Relaxed structures from a DFT study of Zr(NEtMe)4 adsorbed on bare Co(0001)

They can include metastable forms and reference structures, such as a clean host or a free molecule. Learned potentials proposed many of the starting structures, and made any amorphous part.

A slab (C12Co112H32N4Zr, net moment 199.9 μB), relaxed in r2SCAN+rVV10 with the first 56 atoms held:
161
Lattice="13.0347 0 0 -6.5174 11.2884 0 0 0 30" pbc="T T F"
Co 3.724 0.537 5
Co 10.242 0.537 5
Co -0.466 1.344 5
Co 6.052 1.344 5
Co 1.862 2.15 5
Co 8.38 2.15 5
Co 4.19 2.957 5
Co 10.707 2.957 5
Co 0 3.763 5
Co 6.517 3.763 5
Co 2.328 4.569 5
Co 8.845 4.569 5
Co -1.862 5.375 5
Co 4.655 5.375 5
Co 0.466 6.182 5
Co 6.983 6.182 5
Co -3.724 6.988 5
Co 2.793 6.988 5
Co -1.397 7.794 5
Co 5.121 7.794 5
Co 0.931 8.601 5
Co 7.448 8.601 5
Co -3.259 9.407 5
Co 3.259 9.407 5
Co -0.931 10.213 5
Co 5.586 10.213 5
Co -5.121 11.02 5
Co 1.397 11.02 5
Co 5.121 0.269 7.001
Co 11.638 0.269 7.001
Co 0.931 1.075 7.001
Co 7.448 1.075 7.001
Co 3.259 1.881 7.001
Co 9.776 1.881 7.001
Co -0.931 2.688 7.001
Co 5.586 2.688 7.001
Co 1.397 3.494 7.001
Co 7.914 3.494 7.001
Co 3.724 4.3 7.001
Co 10.242 4.3 7.001
Co -0.466 5.107 7.001
Co 6.052 5.107 7.001
Co 1.862 5.913 7.001
Co 8.38 5.913 7.001
Co -2.328 6.719 7.001
Co 4.19 6.719 7.001
Co 0 7.526 7.001
Co 6.517 7.526 7.001
Co -4.19 8.332 7.001
Co 2.328 8.332 7.001
Co -1.862 9.138 7.001
Co 4.655 9.138 7.001
Co 0.466 9.945 7.001
Co 6.983 9.945 7.001
Co -3.724 10.751 7.001
Co 2.793 10.751 7.001
Co 6.05 1.34 9.034
Co 6.556 3.749 9.033
Co 4.634 5.363 9.034
Co 6.988 6.229 9.037
Co -3.705 6.99 9.033
Co 2.798 7.008 9.037
Co 3.725 0.548 9.057
Co 10.242 0.554 9.062
Co -0.459 1.35 9.063
Co 1.866 2.15 9.057
Co 8.376 2.179 9.109
Co 4.183 2.995 9.095
Co 10.721 2.961 9.054
Co 0.017 3.77 9.057
Co 8.826 4.544 9.092
Co 2.361 4.573 9.102
Co -1.855 5.376 9.052
Co 0.476 6.186 9.054
Co -1.383 7.801 9.061
Co 5.163 7.797 9.092
Co 0.937 8.611 9.064
Co 7.44 8.588 9.101
Co -3.255 9.411 9.054
Co 3.27 9.417 9.056
Co -0.926 10.214 9.06
Co 5.588 10.227 9.054
Co -5.118 11.016 9.059
Co 1.405 11.031 9.053
Co 5.612 2.681 10.935
Co 6.074 5.104 10.873
Co 8.391 5.934 10.932
Co 4.182 6.717 10.936
Co 5.125 0.27 10.963
Co 11.642 0.273 10.986
Co 0.93 1.076 10.983
Co 7.456 1.084 10.978
Co 3.256 1.88 10.983
Co 9.769 1.897 10.992
Co -0.926 2.691 10.985
Co 1.413 3.503 10.977
Co 10.257 4.301 10.967
Co -0.452 5.111 10.982
Co 1.868 5.913 10.972
Co -2.319 6.728 10.965
Co 0.005 7.529 10.99
Co -4.192 8.337 10.972
Co 2.334 8.335 10.976
Co -1.857 9.143 10.988
Co 4.657 9.152 10.975
Co 0.472 9.945 10.985
Co 6.983 9.93 10.982
Co -3.727 10.744 10.983
Co 2.792 10.764 10.985
Co 3.823 4.334 11.292
Co 6.486 7.441 11.319
Co 7.857 3.559 11.361
H 3.212 2.258 13.182
H 6.924 1.197 13.262
H 9.967 4.535 13.33
H 8.753 5.806 13.27
H 4.951 2.355 13.398
N 7.949 3.838 13.43
N 3.984 4.214 13.387
N 6.336 7.29 13.404
H 4.995 8.942 13.427
Zr 6.072 5.055 13.526
H 4.212 7.371 13.516
H 8.388 7.754 13.455
H 9.24 2.189 13.581
H 1.878 4.299 13.604
H 2.676 5.868 13.591
C 8.984 4.836 13.732
H 7.326 9.113 13.718
C 4.006 2.784 13.757
C 2.774 4.838 13.943
C 5.09 7.931 13.857
C 7.473 8.054 13.977
C 8.362 2.59 14.114
C 7.308 1.519 14.24
H 7.738 0.637 14.719
H 6.463 1.86 14.84
H 9.11 4.991 14.812
H 5.042 8.029 14.946
H 2.766 4.838 15.038
H 8.719 2.845 15.12
C 3.808 2.435 15.226
H 3.968 1.362 15.352
H 4.392 6.04 15.481
C 7.693 7.927 15.479
H 2.796 2.657 15.563
N 6.187 4.926 15.62
H 7.885 6.894 15.764
H -4.476 8.531 15.758
H 4.52 2.965 15.858
H 6.841 8.289 16.056
H 8.075 4.252 16.2
C 5.066 5.621 16.231
C 7.124 4.521 16.655
H 4.449 4.966 16.861
H 5.411 6.458 16.857
H 6.551 2.444 16.959
H 7.331 5.388 17.306
C 6.67 3.36 17.539
H 5.725 3.571 18.042
H 7.418 3.173 18.313

A slab (C12Co112H32N4Zr, net moment 199.8 μB), relaxed in r2SCAN+rVV10 with the first 56 atoms held:
161
Lattice="13.0347 0 0 -6.5174 11.2884 0 0 0 30" pbc="T T F"
Co 3.724 0.537 5
Co 10.242 0.537 5
Co -0.466 1.344 5
Co 6.052 1.344 5
Co 1.862 2.15 5
Co 8.38 2.15 5
Co 4.19 2.957 5
Co 10.707 2.957 5
Co 0 3.763 5
Co 6.517 3.763 5
Co 2.328 4.569 5
Co 8.845 4.569 5
Co -1.862 5.375 5
Co 4.655 5.375 5
Co 0.466 6.182 5
Co 6.983 6.182 5
Co -3.724 6.988 5
Co 2.793 6.988 5
Co -1.397 7.794 5
Co 5.121 7.794 5
Co 0.931 8.601 5
Co 7.448 8.601 5
Co -3.259 9.407 5
Co 3.259 9.407 5
Co -0.931 10.213 5
Co 5.586 10.213 5
Co -5.121 11.02 5
Co 1.397 11.02 5
Co 5.121 0.269 7.001
Co 11.638 0.269 7.001
Co 0.931 1.075 7.001
Co 7.448 1.075 7.001
Co 3.259 1.881 7.001
Co 9.776 1.881 7.001
Co -0.931 2.688 7.001
Co 5.586 2.688 7.001
Co 1.397 3.494 7.001
Co 7.914 3.494 7.001
Co 3.724 4.3 7.001
Co 10.242 4.3 7.001
Co -0.466 5.107 7.001
Co 6.052 5.107 7.001
Co 1.862 5.913 7.001
Co 8.38 5.913 7.001
Co -2.328 6.719 7.001
Co 4.19 6.719 7.001
Co 0 7.526 7.001
Co 6.517 7.526 7.001
Co -4.19 8.332 7.001
Co 2.328 8.332 7.001
Co -1.862 9.138 7.001
Co 4.655 9.138 7.001
Co 0.466 9.945 7.001
Co 6.983 9.945 7.001
Co -3.724 10.751 7.001
Co 2.793 10.751 7.001
Co 10.246 0.551 9.045
Co -0.458 1.348 9.045
Co 1.871 2.154 9.049
Co 4.199 2.967 9.047
Co 0.002 3.772 9.049
Co 2.332 4.571 9.047
Co 0.474 6.19 9.044
Co 7.45 8.607 9.05
Co -5.117 11.025 9.05
Co 3.733 0.54 9.053
Co 6.058 1.347 9.054
Co 8.381 2.159 9.05
Co 10.712 2.97 9.054
Co 6.518 3.774 9.053
Co 8.851 4.577 9.056
Co -1.858 5.386 9.061
Co 4.653 5.411 9.115
Co 6.983 6.194 9.05
Co -3.715 6.997 9.055
Co 2.824 6.992 9.105
Co -1.388 7.801 9.056
Co 0.952 8.61 9.059
Co -3.25 9.414 9.058
Co 3.293 9.408 9.113
Co -0.917 10.216 9.064
Co 5.576 10.195 9.106
Co 1.404 11.02 9.055
Co 5.085 7.811 9.153
Co 5.117 0.274 10.978
Co 11.65 0.309 10.957
Co 0.943 1.085 10.967
Co 7.449 1.089 10.974
Co 3.26 1.867 10.971
Co 9.773 1.898 10.963
Co -0.931 2.705 10.97
Co 5.594 2.676 10.97
Co 1.381 3.487 10.957
Co 7.926 3.494 10.977
Co 3.711 4.263 10.967
Co 10.244 4.309 10.988
Co -0.471 5.108 10.982
Co 6.089 5.098 10.976
Co 1.845 5.908 10.956
Co 8.397 5.92 10.968
Co -2.323 6.723 10.988
Co 0 7.519 10.961
Co 6.515 7.538 10.967
Co -4.18 8.331 10.975
Co 2.332 8.33 11.012
Co -1.864 9.137 10.98
Co 0.461 9.948 10.995
Co 7.022 9.952 10.973
Co -3.711 10.753 10.983
Co 2.787 10.777 10.963
Co 4.191 6.673 11.291
Co 4.686 9.226 11.312
H 0.109 9.621 12.99
H 3.721 4.044 13.076
H 6.005 4.837 13.149
H 12.123 1.139 13.236
H 2.39 5.175 13.305
N 4.281 6.073 13.334
N 4.933 9.719 13.343
H 3.402 11.156 13.336
H 6.343 6.538 13.511
H 6.981 10.306 13.493
H -0.055 7.195 13.641
H 6.688 8.58 13.63
H 1.487 10.552 13.602
C 3.399 4.941 13.659
C 5.649 5.723 13.719
Zr 3.577 8.088 13.784
C 6.281 9.558 13.897
C 0.812 9.734 13.863
N 1.569 8.514 14.004
C 4.255 10.887 13.969
C 11.624 0.841 14.169
H 1.347 6.466 14.43
C 0.747 7.38 14.377
H 10.984 1.673 14.469
H 5.73 5.456 14.777
H -0.543 11.103 14.789
H 12.391 0.701 14.932
H 6.275 9.653 14.99
C -0.061 10.156 15.04
H 3.86 10.584 14.957
C 3.345 4.528 15.127
H -0.85 9.431 15.245
H 2.522 3.824 15.268
H 0.284 7.514 15.362
H 4.26 4.033 15.453
H 6.016 7.408 15.704
H 3.176 5.398 15.766
N 4.008 8.045 15.842
H 0.527 10.3 15.949
C 5.234 7.559 16.448
H 2.281 9.078 16.374
C 3.105 8.56 16.867
H 5.104 6.603 16.976
H 1.951 6.761 17.238
H 5.624 8.281 17.183
H 3.637 9.311 17.475
C 2.526 7.499 17.802
H 3.305 6.973 18.355
H 1.859 7.963 18.532

A slab (C12Co112H32N4Zr, net moment 199.8 μB), relaxed in r2SCAN+rVV10 with the first 56 atoms held:
161
Lattice="13.0347 0 0 -6.5174 11.2884 0 0 0 30" pbc="T T F"
Co 3.724 0.537 5
Co 10.242 0.537 5
Co -0.466 1.344 5
Co 6.052 1.344 5
Co 1.862 2.15 5
Co 8.38 2.15 5
Co 4.19 2.957 5
Co 10.707 2.957 5
Co 0 3.763 5
Co 6.517 3.763 5
Co 2.328 4.569 5
Co 8.845 4.569 5
Co -1.862 5.375 5
Co 4.655 5.375 5
Co 0.466 6.182 5
Co 6.983 6.182 5
Co -3.724 6.988 5
Co 2.793 6.988 5
Co -1.397 7.794 5
Co 5.121 7.794 5
Co 0.931 8.601 5
Co 7.448 8.601 5
Co -3.259 9.407 5
Co 3.259 9.407 5
Co -0.931 10.213 5
Co 5.586 10.213 5
Co -5.121 11.02 5
Co 1.397 11.02 5
Co 5.121 0.269 7.001
Co 11.638 0.269 7.001
Co 0.931 1.075 7.001
Co 7.448 1.075 7.001
Co 3.259 1.881 7.001
Co 9.776 1.881 7.001
Co -0.931 2.688 7.001
Co 5.586 2.688 7.001
Co 1.397 3.494 7.001
Co 7.914 3.494 7.001
Co 3.724 4.3 7.001
Co 10.242 4.3 7.001
Co -0.466 5.107 7.001
Co 6.052 5.107 7.001
Co 1.862 5.913 7.001
Co 8.38 5.913 7.001
Co -2.328 6.719 7.001
Co 4.19 6.719 7.001
Co 0 7.526 7.001
Co 6.517 7.526 7.001
Co -4.19 8.332 7.001
Co 2.328 8.332 7.001
Co -1.862 9.138 7.001
Co 4.655 9.138 7.001
Co 0.466 9.945 7.001
Co 6.983 9.945 7.001
Co -3.724 10.751 7.001
Co 2.793 10.751 7.001
Co 3.732 0.544 9.046
Co 10.242 0.533 9.037
Co 8.387 2.153 9.045
Co 0.007 3.771 9.048
Co 2.329 4.586 9.04
Co 4.659 5.382 9.045
Co -3.717 6.999 9.041
Co 5.141 7.8 9.047
Co -3.24 9.416 9.037
Co 5.595 10.223 9.04
Co -0.456 1.349 9.055
Co 6.053 1.362 9.052
Co 1.867 2.156 9.054
Co 4.191 2.967 9.057
Co 10.714 2.956 9.055
Co 6.524 3.771 9.053
Co 8.85 4.576 9.052
Co -1.86 5.372 9.053
Co 0.457 6.213 9.099
Co 6.991 6.188 9.052
Co 2.795 7.021 9.093
Co -1.359 7.793 9.087
Co 7.46 8.613 9.054
Co 3.248 9.382 9.09
Co -0.889 10.22 9.092
Co -5.112 11.03 9.057
Co 1.38 11.008 9.088
Co 0.942 8.607 9.287
Co -2.374 6.698 10.947
Co -1.849 9.148 10.94
Co 4.714 9.158 10.945
Co 2.789 10.738 10.94
Co 5.091 0.312 10.962
Co 11.64 0.278 10.964
Co 0.936 1.08 10.99
Co 7.45 1.128 10.957
Co 3.249 1.894 10.979
Co 9.786 1.875 10.965
Co -0.927 2.669 10.976
Co 5.579 2.714 10.98
Co 1.407 3.494 10.959
Co 7.92 3.508 10.976
Co 3.719 4.307 10.968
Co 10.226 4.28 10.976
Co -0.481 5.057 10.971
Co 6.066 5.101 10.975
Co 1.867 5.931 10.954
Co 8.37 5.914 10.974
Co 4.251 6.706 10.957
Co 6.549 7.532 10.975
Co -4.185 8.349 10.963
Co 7.002 9.96 10.978
Co -3.723 10.752 10.968
Co -0.08 7.464 11.258
Co 2.44 8.292 11.301
Co 0.444 10.042 11.279
H -0.751 4.95 13.051
H 4.727 6.927 13.123
H 5.023 0.421 13.272
H 8.566 0.451 13.265
H 2.837 5.32 13.34
H -2.566 6.477 13.274
H 4.755 9.528 13.26
H 7.091 1.368 13.425
H 0.891 5.487 13.403
N -0.518 7.03 13.355
H -2.285 8.208 13.423
N 0.299 10.573 13.403
N 3.077 8.219 13.454
H 3.219 10.341 13.5
H -1.743 9.996 13.579
C -0.148 5.645 13.688
C -1.914 7.237 13.748
Zr 0.984 8.543 13.693
C 7.611 0.467 13.798
C 3.788 9.457 13.791
C -1.087 10.834 13.812
C 3.941 7.104 13.888
C 3.259 5.802 14.229
H 3.998 5.107 14.633
H -2.059 7.148 14.831
H 4.5 7.444 14.771
H 4.006 9.514 14.867
H -1.169 11.054 14.882
H 2.474 5.943 14.976
C -0.352 5.213 15.136
C 7.874 0.617 15.292
H 0.125 4.242 15.282
H -1.406 5.104 15.392
H 8.498 1.498 15.457
H -0.924 8.946 15.672
H 1.879 11.03 15.685
H 0.106 5.932 15.818
N 1.121 8.439 15.78
H 6.956 0.751 15.865
H 3.131 8.174 16.205
C -0.147 8.742 16.417
C 2.194 8.316 16.746
H -0.529 7.92 17.036
H -0.078 9.637 17.056
H 1.963 6.212 17.246
H 2.297 9.262 17.31
C 2.04 7.176 17.752
H 2.91 7.143 18.411
H 1.158 7.301 18.381

The free adsorbate (C12H32N4Zr), relaxed in r2SCAN+rVV10:
49
C12H32N4Zr
Zr 0.323 -0.222 -0.176
C -1.458 0.567 3.242
C -0.154 0.844 2.5
N 0.454 -0.317 1.873
C 0.956 -1.302 2.802
H -2.192 0.131 2.562
H -1.305 -0.126 4.07
H -1.873 1.49 3.653
H 0.566 1.323 3.185
H -0.357 1.595 1.719
H 1.487 -2.087 2.26
H 1.66 -0.854 3.52
H 0.163 -1.789 3.386
C -3.113 2.039 -0.444
C -2.325 1.132 -1.388
N -1.646 0.039 -0.721
C -2.529 -1.012 -0.257
H -2.446 2.482 0.299
H -3.892 1.49 0.087
H -3.596 2.849 -0.996
H -3.005 0.735 -2.159
H -1.574 1.733 -1.91
H -3.283 -0.666 0.464
H -1.954 -1.799 0.25
H -3.063 -1.494 -1.09
C 1.299 3.875 -0.351
C 1.966 2.527 -0.088
N 1.375 1.425 -0.821
C 1.655 1.454 -2.245
H 0.236 3.827 -0.103
H 1.386 4.17 -1.398
H 1.76 4.659 0.253
H 3.04 2.603 -0.326
H 1.903 2.3 0.981
H 2.736 1.481 -2.449
H 1.2 2.313 -2.754
H 1.257 0.553 -2.729
C 0.419 -4.396 -1.022
C 0.365 -3.04 -1.723
N 1.029 -1.974 -1.001
C 2.474 -2.095 -0.966
H -0.131 -5.147 -1.593
H -0.024 -4.327 -0.026
H 1.445 -4.751 -0.912
H -0.682 -2.754 -1.869
H 0.803 -3.14 -2.73
H 2.904 -2.175 -1.976
H 2.821 -2.963 -0.388
H 2.92 -1.208 -0.496

A slab (C12Co112H32N4Zr, net moment 186 μB), relaxed in rev-vdW-DF2 with the first 56 atoms held:
161
Lattice="13.0856 0 0 -6.5428 11.3324 0 0 0 30.117" pbc="T T F"
Co 3.738 0.539 5.019
Co 10.282 0.539 5.019
Co -0.468 1.349 5.019
Co 6.076 1.349 5.019
Co 1.869 2.158 5.019
Co 8.413 2.158 5.019
Co 4.206 2.969 5.019
Co 10.749 2.969 5.019
Co 0 3.778 5.019
Co 6.542 3.778 5.019
Co 2.337 4.587 5.019
Co 8.879 4.587 5.019
Co -1.869 5.396 5.019
Co 4.673 5.396 5.019
Co 0.468 6.206 5.019
Co 7.01 6.206 5.019
Co -3.739 7.015 5.019
Co 2.804 7.015 5.019
Co -1.402 7.824 5.019
Co 5.141 7.824 5.019
Co 0.935 8.634 5.019
Co 7.477 8.634 5.019
Co -3.272 9.444 5.019
Co 3.272 9.444 5.019
Co -0.935 10.253 5.019
Co 5.608 10.253 5.019
Co -5.141 11.063 5.019
Co 1.402 11.063 5.019
Co 5.141 0.27 7.028
Co 11.683 0.27 7.028
Co 0.935 1.079 7.028
Co 7.477 1.079 7.028
Co 3.272 1.888 7.028
Co 9.814 1.888 7.028
Co -0.935 2.698 7.028
Co 5.608 2.698 7.028
Co 1.402 3.508 7.028
Co 7.945 3.508 7.028
Co 3.738 4.317 7.028
Co 10.282 4.317 7.028
Co -0.468 5.127 7.028
Co 6.076 5.127 7.028
Co 1.869 5.936 7.028
Co 8.413 5.936 7.028
Co -2.337 6.745 7.028
Co 4.206 6.745 7.028
Co 0 7.555 7.028
Co 6.542 7.555 7.028
Co -4.206 8.364 7.028
Co 2.337 8.364 7.028
Co -1.869 9.174 7.028
Co 4.673 9.174 7.028
Co 0.468 9.984 7.028
Co 7.01 9.984 7.028
Co -3.739 10.793 7.028
Co 2.804 10.793 7.028
Co 3.747 0.537 9.069
Co 10.286 0.543 9.058
Co -0.457 1.35 9.057
Co 6.083 1.346 9.068
Co 1.878 2.158 9.062
Co 8.415 2.16 9.067
Co 4.217 2.969 9.06
Co 10.753 2.973 9.066
Co 0.004 3.78 9.064
Co 6.546 3.778 9.066
Co 2.342 4.588 9.057
Co 8.884 4.589 9.068
Co -1.864 5.399 9.072
Co 4.673 5.425 9.109
Co 0.476 6.209 9.06
Co 7.01 6.212 9.063
Co -3.73 7.017 9.069
Co 2.836 7.016 9.117
Co -1.396 7.826 9.068
Co 0.953 8.636 9.07
Co 7.478 8.634 9.063
Co -3.266 9.444 9.071
Co 3.303 9.436 9.121
Co 5.598 10.229 9.103
Co -0.925 10.25 9.073
Co -5.135 11.063 9.064
Co 1.409 11.058 9.068
Co 5.107 7.835 9.168
Co 5.142 0.272 11.012
Co 11.701 0.308 10.978
Co 0.95 1.088 11
Co 7.482 1.089 11.008
Co 3.275 1.871 11.006
Co 9.815 1.902 10.996
Co -0.932 2.715 11.003
Co 5.619 2.682 11.004
Co 1.392 3.5 10.989
Co 7.961 3.502 11.011
Co 3.732 4.273 10.985
Co 10.286 4.323 11.019
Co -0.468 5.127 11.012
Co 6.113 5.109 10.995
Co 1.85 5.928 10.986
Co 8.43 5.941 11.001
Co -2.333 6.747 11.019
Co -0.003 7.547 10.994
Co 6.556 7.563 10.997
Co -4.195 8.362 11.007
Co 2.342 8.359 11.04
Co -1.872 9.172 11.012
Co 0.463 9.986 11.016
Co 7.046 9.994 10.994
Co -3.725 10.792 11.017
Co 2.796 10.817 10.994
Co 4.205 6.688 11.291
Co 4.697 9.262 11.312
H 0.169 9.722 13.009
H 3.743 4.056 13.087
H 6.029 4.857 13.139
H 12.174 1.134 13.268
H 2.397 5.189 13.31
N 4.296 6.096 13.347
N 4.913 9.739 13.349
H 3.403 11.214 13.314
H 6.369 6.57 13.518
H 6.977 10.311 13.486
H -0.131 7.245 13.55
H 6.666 8.577 13.638
C 3.413 4.958 13.675
C 5.672 5.746 13.723
Zr 3.555 8.1 13.789
H 1.529 10.564 13.794
C 6.266 9.567 13.902
C 0.814 9.743 13.946
N 1.531 8.488 14.041
C 4.246 10.925 13.968
C 11.658 0.824 14.197
H 1.232 6.416 14.333
C 0.663 7.358 14.324
H 11.017 1.664 14.505
H 5.758 5.464 14.785
H -0.57 11.09 14.888
H 12.42 0.664 14.973
H 6.264 9.671 15.002
H 3.824 10.621 14.953
C 3.348 4.545 15.147
C -0.14 10.098 15.089
H -0.974 9.387 15.165
H 2.543 3.804 15.269
H 0.168 7.45 15.308
H 4.28 4.077 15.494
H 6.003 7.393 15.733
H 3.13 5.411 15.79
N 4.002 8.088 15.855
H 0.378 10.136 16.059
H 2.314 9.217 16.368
C 5.222 7.596 16.477
C 3.101 8.64 16.871
H 5.068 6.66 17.051
H 1.827 6.902 17.187
H 5.636 8.343 17.186
H 3.667 9.357 17.505
C 2.44 7.597 17.778
H 3.181 7.009 18.339
H 1.785 8.091 18.512

A slab (C12Co112H32N4Zr, net moment 188.6 μB), relaxed in vdW-DF2 with the first 56 atoms held:
161
Lattice="13.4975 0 0 -6.7487 11.6892 0 0 0 31.065" pbc="T T F"
Co 3.856 0.556 5.177
Co 10.606 0.556 5.177
Co -0.483 1.392 5.177
Co 6.267 1.392 5.177
Co 1.928 2.226 5.177
Co 8.678 2.226 5.177
Co 4.339 3.062 5.177
Co 11.087 3.062 5.177
Co 0 3.897 5.177
Co 6.748 3.897 5.177
Co 2.411 4.731 5.177
Co 9.159 4.731 5.177
Co -1.928 5.566 5.177
Co 4.82 5.566 5.177
Co 0.482 6.402 5.177
Co 7.231 6.402 5.177
Co -3.856 7.236 5.177
Co 2.892 7.236 5.177
Co -1.447 8.071 5.177
Co 5.303 8.071 5.177
Co 0.964 8.906 5.177
Co 7.712 8.906 5.177
Co -3.375 9.741 5.177
Co 3.375 9.741 5.177
Co -0.964 10.576 5.177
Co 5.784 10.576 5.177
Co -5.303 11.411 5.177
Co 1.447 11.411 5.177
Co 5.303 0.279 7.249
Co 12.051 0.279 7.249
Co 0.964 1.113 7.249
Co 7.712 1.113 7.249
Co 3.375 1.948 7.249
Co 10.123 1.948 7.249
Co -0.964 2.783 7.249
Co 5.784 2.783 7.249
Co 1.447 3.618 7.249
Co 8.195 3.618 7.249
Co 3.856 4.453 7.249
Co 10.606 4.453 7.249
Co -0.483 5.288 7.249
Co 6.267 5.288 7.249
Co 1.928 6.123 7.249
Co 8.677 6.123 7.249
Co -2.411 6.957 7.249
Co 4.339 6.957 7.249
Co 0 7.793 7.249
Co 6.748 7.793 7.249
Co -4.339 8.628 7.249
Co 2.411 8.628 7.249
Co -1.928 9.462 7.249
Co 4.82 9.462 7.249
Co 0.483 10.298 7.249
Co 7.231 10.298 7.249
Co -3.856 11.133 7.249
Co 2.892 11.133 7.249
Co 10.613 0.558 9.346
Co -0.469 1.39 9.344
Co 7.722 8.905 9.348
Co -5.295 11.412 9.349
Co 3.867 0.556 9.363
Co 6.278 1.39 9.363
Co 1.941 2.228 9.36
Co 8.684 2.228 9.361
Co 4.351 3.061 9.355
Co 11.096 3.065 9.358
Co 0.01 3.897 9.358
Co 6.759 3.897 9.36
Co 2.419 4.732 9.351
Co 9.167 4.733 9.363
Co -1.919 5.568 9.363
Co 4.832 5.581 9.359
Co 0.492 6.402 9.353
Co 7.237 6.407 9.352
Co -3.845 7.236 9.361
Co 2.911 7.242 9.37
Co -1.437 8.073 9.357
Co 5.292 8.097 9.426
Co 0.986 8.91 9.357
Co -3.364 9.743 9.362
Co 3.413 9.731 9.414
Co 5.769 10.545 9.4
Co -0.952 10.576 9.365
Co 1.458 11.407 9.355
Co 12.066 0.292 11.328
Co 0.978 1.117 11.345
Co 10.13 1.952 11.347
Co -0.955 2.793 11.348
Co 3.864 4.445 11.33
Co 6.282 5.289 11.343
Co 1.933 6.124 11.338
Co 0.004 7.789 11.337
Co 6.758 7.796 11.35
Co 7.251 10.299 11.336
Co 2.902 11.141 11.348
Co 5.309 0.28 11.363
Co 7.721 1.117 11.36
Co 3.385 1.946 11.36
Co 5.795 2.78 11.357
Co 1.453 3.62 11.354
Co 8.206 3.617 11.363
Co 10.613 4.456 11.365
Co -0.474 5.288 11.357
Co 8.688 6.125 11.359
Co -2.404 6.959 11.363
Co 4.341 6.958 11.422
Co -4.33 8.627 11.351
Co 2.435 8.621 11.389
Co -1.925 9.463 11.359
Co 0.495 10.296 11.358
Co -3.847 11.134 11.361
Co 4.832 9.494 11.876
H 12.654 0.739 13.731
H 0.423 9.899 13.719
H 5.964 4.949 13.928
N 5.015 9.719 14.024
H 3.612 11.305 14.038
H -0.184 7.432 14.126
H 7.124 10.172 14.129
H 3.786 4.05 14.192
H 6.73 8.467 14.216
H 2.415 5.123 14.283
C 6.399 9.457 14.531
N 4.278 6.068 14.597
H 6.359 6.519 14.624
C 4.484 11.009 14.624
C 12.204 0.512 14.701
C 5.69 5.663 14.721
Zr 3.623 8.068 14.717
C 0.951 9.807 14.69
H 1.745 10.557 14.666
C 3.375 4.9 14.756
N 1.566 8.468 14.78
H 1.044 6.413 14.874
C 0.568 7.393 14.929
H 11.647 1.397 15.019
H 13.009 0.341 15.418
H 6.432 9.512 15.627
H 5.899 5.181 15.685
H 4.148 10.802 15.65
H -0.368 11.218 15.657
H -0.955 9.559 15.752
C -0.058 10.179 15.799
H 0.04 7.45 15.889
C 3.137 4.476 16.223
H 2.477 3.605 16.254
H 4.072 4.207 16.72
H 2.671 5.285 16.791
H 5.856 7.27 16.822
N 4.033 8.364 16.777
H 0.378 10.082 16.796
H 2.577 9.847 17.108
C 5.121 7.689 17.508
C 3.171 9.141 17.692
H 1.553 7.693 17.905
H 4.759 6.866 18.141
H 5.65 8.399 18.162
H 3.804 9.746 18.361
C 2.215 8.278 18.548
H 2.766 7.588 19.191
H 1.599 8.914 19.191
